Relaxed structures from a DFT study of the reaction Si2H6(g) → Si2H5* + H* (dissociative adsorption) at the two atoms of one dimer (bare Si and bare Si) on clean Si(001)-2×1, with one P atom in the nearest like top site that isn't bonded to the site

They can include metastable forms and reference structures, such as a clean host or a free molecule. Learned potentials proposed many of the starting structures, and made any amorphous part.

A slab (H38PSi113, net moment 1 μB), relaxed in r2SCAN+rVV10 with the first 64 atoms held:
152
Lattice="15.3748 0 0 0 15.3748 0 0 0 27.5" pbc="T T F"
H 1.922 0.789 6
H 5.766 0.789 6
H 9.609 0.789 6
H 13.453 0.789 6
H 1.922 3.055 6
H 5.766 3.055 6
H 9.609 3.055 6
H 13.453 3.055 6
H 1.922 4.633 6
H 5.766 4.633 6
H 9.609 4.633 6
H 13.453 4.633 6
H 1.922 6.899 6
H 5.766 6.899 6
H 9.609 6.899 6
H 13.453 6.899 6
H 1.922 8.476 6
H 5.766 8.476 6
H 9.609 8.476 6
H 13.453 8.476 6
H 1.922 10.742 6
H 5.766 10.742 6
H 9.609 10.742 6
H 13.453 10.742 6
H 1.922 12.32 6
H 5.766 12.32 6
H 9.609 12.32 6
H 13.453 12.32 6
H 1.922 14.586 6
H 5.766 14.586 6
H 9.609 14.586 6
H 13.453 14.586 6
Si 1.922 1.922 6.968
Si 5.766 1.922 6.968
Si 9.609 1.922 6.968
Si 13.453 1.922 6.968
Si 1.922 5.766 6.968
Si 5.766 5.766 6.968
Si 9.609 5.766 6.968
Si 13.453 5.766 6.968
Si 1.922 9.609 6.968
Si 5.766 9.609 6.968
Si 9.609 9.609 6.968
Si 13.453 9.609 6.968
Si 1.922 13.453 6.968
Si 5.766 13.453 6.968
Si 9.609 13.453 6.968
Si 13.453 13.453 6.968
Si 0 1.922 8.327
Si 3.844 1.922 8.327
Si 7.687 1.922 8.327
Si 11.531 1.922 8.327
Si 0 5.766 8.327
Si 3.844 5.766 8.327
Si 7.687 5.766 8.327
Si 11.531 5.766 8.327
Si 0 9.609 8.327
Si 3.844 9.609 8.327
Si 7.687 9.609 8.327
Si 11.531 9.609 8.327
Si 0 13.453 8.327
Si 3.844 13.453 8.327
Si 7.687 13.453 8.327
Si 11.531 13.453 8.327
Si 3.869 0.002 9.69
Si 7.628 0 9.686
Si 15.316 -0.001 9.684
Si 3.899 3.844 9.68
Si 7.66 3.844 9.678
Si 11.595 3.844 9.673
Si 15.358 3.842 9.684
Si 3.868 7.685 9.689
Si 7.628 7.688 9.684
Si 11.551 7.689 9.682
Si 15.314 7.689 9.68
Si 3.903 11.53 9.684
Si 7.67 11.531 9.686
Si 11.592 11.531 9.685
Si 15.357 11.532 9.688
Si 11.548 15.372 9.685
Si 1.897 0 10.943
Si 1.947 3.844 10.946
Si 9.636 3.845 10.916
Si 1.893 7.688 10.936
Si 9.587 7.692 10.94
Si 1.949 11.529 10.948
Si 9.638 11.532 10.946
Si 9.583 15.368 10.948
Si 5.78 3.846 11.137
Si 13.476 3.844 11.134
Si 13.426 7.692 11.137
Si 5.791 11.531 11.142
Si 13.478 11.532 11.146
Si 13.426 15.371 11.141
Si 5.747 0.01 11.156
Si 5.749 7.678 11.152
Si 9.584 1.931 12.235
Si 9.584 5.76 12.233
Si 1.926 1.92 12.273
Si 1.918 5.767 12.261
Si 1.921 9.606 12.267
Si 9.614 9.609 12.271
Si 9.604 13.449 12.282
Si 1.922 13.454 12.272
Si 13.466 1.925 12.541
Si 13.472 5.764 12.536
Si 5.761 9.607 12.55
Si 5.777 1.941 12.565
Si 5.773 5.751 12.565
Si 13.458 9.609 12.555
Si 5.761 13.453 12.552
Si 13.448 13.454 12.559
Si 11.417 5.742 13.746
Si 0.111 1.815 13.808
Si 7.839 1.946 13.775
Si 11.411 1.948 13.753
Si 3.742 2.035 13.812
Si 3.717 5.672 13.777
Si 7.838 5.744 13.773
Si 0.113 5.89 13.806
Si 0.111 9.483 13.808
Si 7.791 9.491 13.794
Si 3.722 9.698 13.786
Si 11.427 9.731 13.811
Si 3.737 13.346 13.81
Si 11.418 13.337 13.821
Si 0.107 13.557 13.806
Si 7.781 13.57 13.813
Si 2.857 0.004 14.544
Si 0.985 3.855 14.527
Si 10.511 7.725 14.538
Si 0.984 11.518 14.524
Si 10.49 15.343 14.544
Si 8.666 11.529 14.554
Si 2.916 7.683 14.695
Si 10.576 3.848 14.868
P 8.284 3.848 15.03
Si 8.277 0.069 15.203
Si 3.204 3.863 15.243
Si 8.294 7.626 15.191
Si 3.204 11.514 15.242
Si 0.593 7.687 15.318
Si 10.893 11.529 15.273
Si 0.631 15.372 15.263
H 5.542 6.422 16.335
H 3.538 7.782 16.364
H 6.209 10.152 16.36
Si 4.819 7.405 17.17
Si 5.9 9.433 17.62
H 4.239 6.753 18.369
H 7.144 9.136 18.369
H 4.986 10.248 18.457

A slab (H38PSi113, net moment 1 μB), relaxed in r2SCAN+rVV10 with the first 64 atoms held:
152
Lattice="15.3748 0 0 0 15.3748 0 0 0 27.5" pbc="T T F"
H 1.922 0.789 6
H 5.766 0.789 6
H 9.609 0.789 6
H 13.453 0.789 6
H 1.922 3.055 6
H 5.766 3.055 6
H 9.609 3.055 6
H 13.453 3.055 6
H 1.922 4.633 6
H 5.766 4.633 6
H 9.609 4.633 6
H 13.453 4.633 6
H 1.922 6.899 6
H 5.766 6.899 6
H 9.609 6.899 6
H 13.453 6.899 6
H 1.922 8.476 6
H 5.766 8.476 6
H 9.609 8.476 6
H 13.453 8.476 6
H 1.922 10.742 6
H 5.766 10.742 6
H 9.609 10.742 6
H 13.453 10.742 6
H 1.922 12.32 6
H 5.766 12.32 6
H 9.609 12.32 6
H 13.453 12.32 6
H 1.922 14.586 6
H 5.766 14.586 6
H 9.609 14.586 6
H 13.453 14.586 6
Si 1.922 1.922 6.968
Si 5.766 1.922 6.968
Si 9.609 1.922 6.968
Si 13.453 1.922 6.968
Si 1.922 5.766 6.968
Si 5.766 5.766 6.968
Si 9.609 5.766 6.968
Si 13.453 5.766 6.968
Si 1.922 9.609 6.968
Si 5.766 9.609 6.968
Si 9.609 9.609 6.968
Si 13.453 9.609 6.968
Si 1.922 13.453 6.968
Si 5.766 13.453 6.968
Si 9.609 13.453 6.968
Si 13.453 13.453 6.968
Si 0 1.922 8.327
Si 3.844 1.922 8.327
Si 7.687 1.922 8.327
Si 11.531 1.922 8.327
Si 0 5.766 8.327
Si 3.844 5.766 8.327
Si 7.687 5.766 8.327
Si 11.531 5.766 8.327
Si 0 9.609 8.327
Si 3.844 9.609 8.327
Si 7.687 9.609 8.327
Si 11.531 9.609 8.327
Si 0 13.453 8.327
Si 3.844 13.453 8.327
Si 7.687 13.453 8.327
Si 11.531 13.453 8.327
Si 3.871 0.002 9.692
Si 7.63 0 9.685
Si 15.319 -0.001 9.681
Si 3.892 3.843 9.678
Si 7.656 3.842 9.673
Si 11.593 3.845 9.677
Si 15.353 3.846 9.69
Si 3.868 7.684 9.69
Si 7.644 7.685 9.686
Si 11.564 7.689 9.682
Si 15.313 7.686 9.681
Si 3.895 11.533 9.681
Si 7.667 11.535 9.681
Si 11.584 11.531 9.689
Si 15.343 11.532 9.688
Si 11.55 15.372 9.686
Si 1.899 0 10.942
Si 9.626 3.84 10.911
Si 1.893 7.683 10.939
Si 9.605 7.694 10.945
Si 1.938 11.535 10.939
Si 9.624 11.537 10.95
Si 9.584 15.368 10.947
Si 1.946 3.848 10.951
Si 5.776 3.833 11.125
Si 13.472 3.855 11.148
Si 5.761 7.674 11.142
Si 13.434 7.69 11.149
Si 5.787 11.542 11.129
Si 13.431 15.37 11.137
Si 5.753 0.009 11.157
Si 13.468 11.522 11.157
Si 9.59 1.93 12.23
Si 9.649 5.755 12.232
Si 1.928 1.92 12.269
Si 1.926 5.768 12.279
Si 1.907 9.613 12.252
Si 9.66 9.613 12.269
Si 1.924 13.454 12.271
Si 9.607 13.454 12.29
Si 13.473 1.922 12.535
Si 5.763 5.74 12.546
Si 5.745 9.613 12.518
Si 5.787 1.94 12.569
Si 13.453 5.769 12.569
Si 13.44 9.602 12.576
Si 5.768 13.453 12.557
Si 13.456 13.454 12.556
Si 11.42 1.948 13.741
Si 7.834 5.624 13.731
Si 0.116 1.815 13.806
Si 7.855 1.939 13.779
Si 3.746 2.027 13.804
Si 3.734 5.664 13.799
Si 11.397 5.828 13.797
Si 0.113 5.895 13.82
Si 0.109 9.485 13.808
Si 7.774 9.605 13.759
Si 11.402 9.613 13.833
Si 3.713 9.712 13.752
Si 3.74 13.341 13.807
Si 11.432 13.345 13.82
Si 0.112 13.557 13.809
Si 7.786 13.592 13.83
Si 0.986 3.857 14.531
Si 8.761 7.627 14.535
Si 0.991 11.517 14.528
Si 10.497 15.348 14.541
Si 2.858 15.372 14.54
Si 8.745 11.584 14.552
Si 2.927 7.694 14.667
Si 10.647 3.86 14.864
P 8.337 3.821 15.053
Si 8.284 0.081 15.226
Si 3.208 3.843 15.245
Si 10.958 7.7 15.183
Si 3.221 11.507 15.241
Si 10.951 11.499 15.225
Si 0.635 -0.001 15.267
Si 0.622 7.695 15.318
H 3.851 8.007 16.169
H 7.024 6.778 16.778
H 6.803 9.077 17.517
Si 4.083 7.499 17.611
H 3.551 6.119 17.662
Si 6.411 7.674 17.796
H 3.3 8.428 18.456
H 6.855 7.274 19.153

A slab (H38PSi113, net moment 1 μB), relaxed in r2SCAN+rVV10 with the first 64 atoms held:
152
Lattice="15.3748 0 0 0 15.3748 0 0 0 27.5" pbc="T T F"
H 1.922 0.789 6
H 5.766 0.789 6
H 9.609 0.789 6
H 13.453 0.789 6
H 1.922 3.055 6
H 5.766 3.055 6
H 9.609 3.055 6
H 13.453 3.055 6
H 1.922 4.633 6
H 5.766 4.633 6
H 9.609 4.633 6
H 13.453 4.633 6
H 1.922 6.899 6
H 5.766 6.899 6
H 9.609 6.899 6
H 13.453 6.899 6
H 1.922 8.476 6
H 5.766 8.476 6
H 9.609 8.476 6
H 13.453 8.476 6
H 1.922 10.742 6
H 5.766 10.742 6
H 9.609 10.742 6
H 13.453 10.742 6
H 1.922 12.32 6
H 5.766 12.32 6
H 9.609 12.32 6
H 13.453 12.32 6
H 1.922 14.586 6
H 5.766 14.586 6
H 9.609 14.586 6
H 13.453 14.586 6
Si 1.922 1.922 6.968
Si 5.766 1.922 6.968
Si 9.609 1.922 6.968
Si 13.453 1.922 6.968
Si 1.922 5.766 6.968
Si 5.766 5.766 6.968
Si 9.609 5.766 6.968
Si 13.453 5.766 6.968
Si 1.922 9.609 6.968
Si 5.766 9.609 6.968
Si 9.609 9.609 6.968
Si 13.453 9.609 6.968
Si 1.922 13.453 6.968
Si 5.766 13.453 6.968
Si 9.609 13.453 6.968
Si 13.453 13.453 6.968
Si 0 1.922 8.327
Si 3.844 1.922 8.327
Si 7.687 1.922 8.327
Si 11.531 1.922 8.327
Si 0 5.766 8.327
Si 3.844 5.766 8.327
Si 7.687 5.766 8.327
Si 11.531 5.766 8.327
Si 0 9.609 8.327
Si 3.844 9.609 8.327
Si 7.687 9.609 8.327
Si 11.531 9.609 8.327
Si 0 13.453 8.327
Si 3.844 13.453 8.327
Si 7.687 13.453 8.327
Si 11.531 13.453 8.327
Si 3.869 0.002 9.69
Si 7.629 0 9.685
Si 15.316 0 9.683
Si 3.899 3.844 9.679
Si 7.661 3.844 9.677
Si 11.596 3.844 9.673
Si 15.357 3.842 9.684
Si 3.866 7.685 9.69
Si 7.628 7.688 9.684
Si 11.549 7.69 9.684
Si 15.312 7.688 9.68
Si 3.904 11.53 9.684
Si 7.671 11.531 9.686
Si 11.592 11.531 9.686
Si 15.356 11.532 9.689
Si 11.549 15.372 9.685
Si 1.897 -0.001 10.943
Si 1.946 3.843 10.944
Si 9.637 3.845 10.915
Si 1.891 7.687 10.938
Si 9.584 7.695 10.945
Si 1.949 11.529 10.947
Si 9.638 11.531 10.947
Si 9.585 15.368 10.946
Si 5.781 3.845 11.133
Si 13.476 3.846 11.135
Si 13.425 7.693 11.139
Si 5.793 11.531 11.141
Si 13.478 11.53 11.149
Si 13.426 15.37 11.141
Si 5.749 0.008 11.153
Si 5.749 7.678 11.15
Si 9.585 1.931 12.234
Si 9.583 5.759 12.234
Si 1.925 1.92 12.271
Si 1.915 5.764 12.261
Si 1.919 9.606 12.267
Si 9.606 9.612 12.279
Si 9.605 13.45 12.28
Si 1.922 13.454 12.271
Si 13.464 1.925 12.54
Si 13.469 5.766 12.54
Si 5.762 9.607 12.548
Si 5.781 1.94 12.56
Si 5.775 5.749 12.56
Si 13.457 9.608 12.561
Si 5.763 13.453 12.55
Si 13.451 13.454 12.561
Si 11.411 5.741 13.749
Si 0.11 1.814 13.806
Si 7.84 1.947 13.773
Si 3.747 2.029 13.803
Si 11.41 1.951 13.753
Si 3.718 5.669 13.767
Si 7.837 5.745 13.773
Si 0.112 5.892 13.813
Si 0.113 9.486 13.812
Si 7.782 9.493 13.809
Si 3.724 9.704 13.778
Si 11.423 9.727 13.816
Si 3.738 13.343 13.807
Si 11.42 13.338 13.819
Si 0.11 13.556 13.808
Si 7.783 13.571 13.81
Si 2.86 0.001 14.54
Si 0.981 3.854 14.525
Si 10.495 7.722 14.539
Si 0.993 11.519 14.528
Si 10.49 15.344 14.54
Si 8.665 11.532 14.558
Si 2.931 7.685 14.691
Si 10.575 3.848 14.878
P 8.28 3.847 15.028
Si 8.277 0.07 15.201
Si 3.208 3.855 15.232
Si 8.281 7.621 15.202
Si 3.216 11.514 15.244
Si 0.635 -0.002 15.264
Si 0.611 7.69 15.318
Si 10.892 11.531 15.27
H 3.679 7.831 16.287
H 5.458 6.188 16.441
Si 4.503 6.947 17.278
H 1.695 5.543 17.778
H 5.207 8.015 18.03
Si 2.948 5.73 18.542
H 3.553 4.431 18.915
H 2.671 6.53 19.763

A slab (H40PSi113, net moment 1 μB), relaxed in r2SCAN+rVV10 with the first 64 atoms held:
154
Lattice="15.3748 0 0 0 15.3748 0 0 0 27.5" pbc="T T F"
H 1.922 0.789 6
H 5.766 0.789 6
H 9.609 0.789 6
H 13.453 0.789 6
H 1.922 3.055 6
H 5.766 3.055 6
H 9.609 3.055 6
H 13.453 3.055 6
H 1.922 4.633 6
H 5.766 4.633 6
H 9.609 4.633 6
H 13.453 4.633 6
H 1.922 6.899 6
H 5.766 6.899 6
H 9.609 6.899 6
H 13.453 6.899 6
H 1.922 8.476 6
H 5.766 8.476 6
H 9.609 8.476 6
H 13.453 8.476 6
H 1.922 10.742 6
H 5.766 10.742 6
H 9.609 10.742 6
H 13.453 10.742 6
H 1.922 12.32 6
H 5.766 12.32 6
H 9.609 12.32 6
H 13.453 12.32 6
H 1.922 14.586 6
H 5.766 14.586 6
H 9.609 14.586 6
H 13.453 14.586 6
Si 1.922 1.922 6.968
Si 5.766 1.922 6.968
Si 9.609 1.922 6.968
Si 13.453 1.922 6.968
Si 1.922 5.766 6.968
Si 5.766 5.766 6.968
Si 9.609 5.766 6.968
Si 13.453 5.766 6.968
Si 1.922 9.609 6.968
Si 5.766 9.609 6.968
Si 9.609 9.609 6.968
Si 13.453 9.609 6.968
Si 1.922 13.453 6.968
Si 5.766 13.453 6.968
Si 9.609 13.453 6.968
Si 13.453 13.453 6.968
Si 0 1.922 8.327
Si 3.844 1.922 8.327
Si 7.687 1.922 8.327
Si 11.531 1.922 8.327
Si 0 5.766 8.327
Si 3.844 5.766 8.327
Si 7.687 5.766 8.327
Si 11.531 5.766 8.327
Si 0 9.609 8.327
Si 3.844 9.609 8.327
Si 7.687 9.609 8.327
Si 11.531 9.609 8.327
Si 0 13.453 8.327
Si 3.844 13.453 8.327
Si 7.687 13.453 8.327
Si 11.531 13.453 8.327
Si 3.864 0.004 9.691
Si 15.334 0.002 9.683
Si 3.88 3.843 9.682
Si 7.653 3.844 9.68
Si 11.59 3.847 9.679
Si 15.359 3.844 9.688
Si 3.861 7.682 9.685
Si 7.635 7.687 9.683
Si 11.573 7.686 9.675
Si 15.34 7.685 9.684
Si 3.878 11.535 9.68
Si 7.654 11.533 9.679
Si 11.593 11.533 9.679
Si 15.36 11.531 9.684
Si 7.63 15.372 9.693
Si 11.55 15.37 9.692
Si 9.626 3.853 10.923
Si 9.608 7.681 10.922
Si 9.627 11.534 10.924
Si 1.906 0.005 10.964
Si 1.938 3.844 10.967
Si 1.91 7.685 10.967
Si 1.935 11.532 10.966
Si 9.584 15.364 10.968
Si 13.437 0.009 11.128
Si 5.769 3.837 11.128
Si 13.473 3.848 11.137
Si 5.746 7.666 11.135
Si 13.447 7.675 11.129
Si 5.769 11.544 11.123
Si 13.477 11.529 11.135
Si 5.746 0.018 11.155
Si 9.584 1.936 12.248
Si 9.611 5.771 12.244
Si 9.651 9.608 12.217
Si 1.922 1.922 12.288
Si 1.921 5.765 12.288
Si 1.921 9.609 12.283
Si 9.585 13.425 12.294
Si 1.914 13.456 12.28
Si 13.473 1.929 12.541
Si 5.708 9.609 12.498
Si 13.492 9.599 12.526
Si 5.725 13.461 12.544
Si 13.49 13.462 12.526
Si 5.76 1.944 12.572
Si 5.746 5.741 12.551
Si 13.463 5.759 12.552
Si 7.782 9.54 13.635
Si 7.818 5.67 13.742
Si 11.446 9.586 13.738
Si 0.111 1.819 13.813
Si 3.73 2.031 13.818
Si 7.831 1.967 13.783
Si 11.413 1.977 13.753
Si 3.729 5.656 13.816
Si 11.395 5.761 13.76
Si 0.109 5.869 13.813
Si 0.117 9.497 13.808
Si 3.723 9.713 13.81
Si 3.714 13.361 13.809
Si 11.458 13.428 13.767
Si 0.113 13.567 13.81
Si 7.749 13.581 13.805
Si 2.853 0.011 14.534
Si 10.466 0.011 14.542
Si 0.974 3.845 14.531
Si 2.867 7.683 14.53
Si 0.954 11.532 14.522
Si 8.459 11.519 14.701
Si 10.62 3.862 14.946
Si 8.399 7.657 14.936
Si 10.804 7.69 14.974
Si 10.841 11.501 14.959
P 8.292 3.847 15.065
Si 8.259 0.073 15.199
Si 3.177 11.538 15.249
Si 0.629 0.004 15.273
Si 3.191 3.844 15.265
Si 0.643 7.685 15.267
H 5.767 10.816 16.289
H 11.094 3.84 16.358
H 11.308 7.705 16.379
H 8.128 11.298 16.379
H 11.212 11.494 16.404
Si 7.487 8.152 17.039
Si 6.974 10.447 17.072
H 6.153 7.525 17.254
H 8.361 7.852 18.203
H 6.987 11.16 18.375

A slab (H38PSi113, net moment 1 μB), relaxed in r2SCAN+rVV10 with the first 64 atoms held:
152
Lattice="15.3748 0 0 0 15.3748 0 0 0 27.5" pbc="T T F"
H 1.922 0.789 6
H 5.766 0.789 6
H 9.609 0.789 6
H 13.453 0.789 6
H 1.922 3.055 6
H 5.766 3.055 6
H 9.609 3.055 6
H 13.453 3.055 6
H 1.922 4.633 6
H 5.766 4.633 6
H 9.609 4.633 6
H 13.453 4.633 6
H 1.922 6.899 6
H 5.766 6.899 6
H 9.609 6.899 6
H 13.453 6.899 6
H 1.922 8.476 6
H 5.766 8.476 6
H 9.609 8.476 6
H 13.453 8.476 6
H 1.922 10.742 6
H 5.766 10.742 6
H 9.609 10.742 6
H 13.453 10.742 6
H 1.922 12.32 6
H 5.766 12.32 6
H 9.609 12.32 6
H 13.453 12.32 6
H 1.922 14.586 6
H 5.766 14.586 6
H 9.609 14.586 6
H 13.453 14.586 6
Si 1.922 1.922 6.968
Si 5.766 1.922 6.968
Si 9.609 1.922 6.968
Si 13.453 1.922 6.968
Si 1.922 5.766 6.968
Si 5.766 5.766 6.968
Si 9.609 5.766 6.968
Si 13.453 5.766 6.968
Si 1.922 9.609 6.968
Si 5.766 9.609 6.968
Si 9.609 9.609 6.968
Si 13.453 9.609 6.968
Si 1.922 13.453 6.968
Si 5.766 13.453 6.968
Si 9.609 13.453 6.968
Si 13.453 13.453 6.968
Si 0 1.922 8.327
Si 3.844 1.922 8.327
Si 7.687 1.922 8.327
Si 11.531 1.922 8.327
Si 0 5.766 8.327
Si 3.844 5.766 8.327
Si 7.687 5.766 8.327
Si 11.531 5.766 8.327
Si 0 9.609 8.327
Si 3.844 9.609 8.327
Si 7.687 9.609 8.327
Si 11.531 9.609 8.327
Si 0 13.453 8.327
Si 3.844 13.453 8.327
Si 7.687 13.453 8.327
Si 11.531 13.453 8.327
Si 3.872 0.001 9.696
Si 15.311 -0.001 9.682
Si 3.9 3.843 9.676
Si 7.663 3.844 9.679
Si 11.587 3.846 9.679
Si 15.355 3.844 9.687
Si 3.869 7.684 9.689
Si 7.636 7.687 9.683
Si 11.563 7.685 9.674
Si 15.317 7.687 9.681
Si 3.901 11.534 9.677
Si 7.67 11.534 9.683
Si 11.589 11.533 9.683
Si 15.352 11.531 9.687
Si 7.632 15.373 9.692
Si 11.539 15.371 9.691
Si 1.893 0 10.939
Si 1.951 3.842 10.942
Si 9.629 3.854 10.932
Si 1.897 7.688 10.942
Si 9.602 7.692 10.927
Si 1.949 11.532 10.939
Si 9.634 11.54 10.944
Si 9.58 15.359 10.971
Si 5.781 3.837 11.13
Si 13.471 3.846 11.137
Si 5.752 7.677 11.146
Si 13.432 7.689 11.137
Si 5.786 11.543 11.129
Si 13.474 11.529 11.145
Si 13.42 15.369 11.138
Si 5.753 0.005 11.166
Si 9.585 1.934 12.244
Si 9.611 5.777 12.241
Si 9.665 9.609 12.228
Si 1.922 1.92 12.27
Si 1.922 5.765 12.269
Si 1.92 9.612 12.269
Si 9.597 13.438 12.312
Si 1.914 13.453 12.267
Si 13.458 1.923 12.537
Si 13.449 5.763 12.545
Si 5.751 9.619 12.521
Si 5.781 1.942 12.572
Si 5.769 5.743 12.553
Si 13.435 9.605 12.55
Si 5.768 13.446 12.568
Si 13.431 13.452 12.555
Si 7.822 9.571 13.676
Si 0.104 1.811 13.804
Si 7.844 1.946 13.788
Si 11.41 1.943 13.757
Si 3.739 2.034 13.809
Si 3.739 5.651 13.806
Si 7.834 5.684 13.757
Si 11.396 5.782 13.763
Si 0.102 5.872 13.801
Si 0.094 9.499 13.792
Si 3.738 9.725 13.804
Si 11.403 9.688 13.794
Si 3.729 13.349 13.803
Si 11.419 13.305 13.84
Si 7.789 13.538 13.845
Si 0.09 13.566 13.795
Si 2.846 0.005 14.536
Si 0.982 3.843 14.538
Si 2.861 7.688 14.53
Si 0.962 11.533 14.522
Si 10.505 15.324 14.542
Si 8.659 11.514 14.73
Si 10.618 3.855 14.878
Si 8.418 7.664 14.95
Si 10.824 7.724 14.966
P 8.311 3.84 15.054
Si 8.294 0.063 15.191
Si 3.204 3.844 15.268
Si 0.637 7.69 15.251
Si 3.181 11.538 15.255
Si 10.977 11.483 15.31
Si 0.62 15.371 15.266
H 5.74 10.692 16.333
H 11.32 7.696 16.374
H 8.058 11.276 16.415
Si 7.52 8.115 17.067
Si 6.967 10.397 17.116
H 6.207 7.442 17.279
H 8.415 7.792 18.208
H 6.895 11.047 18.449
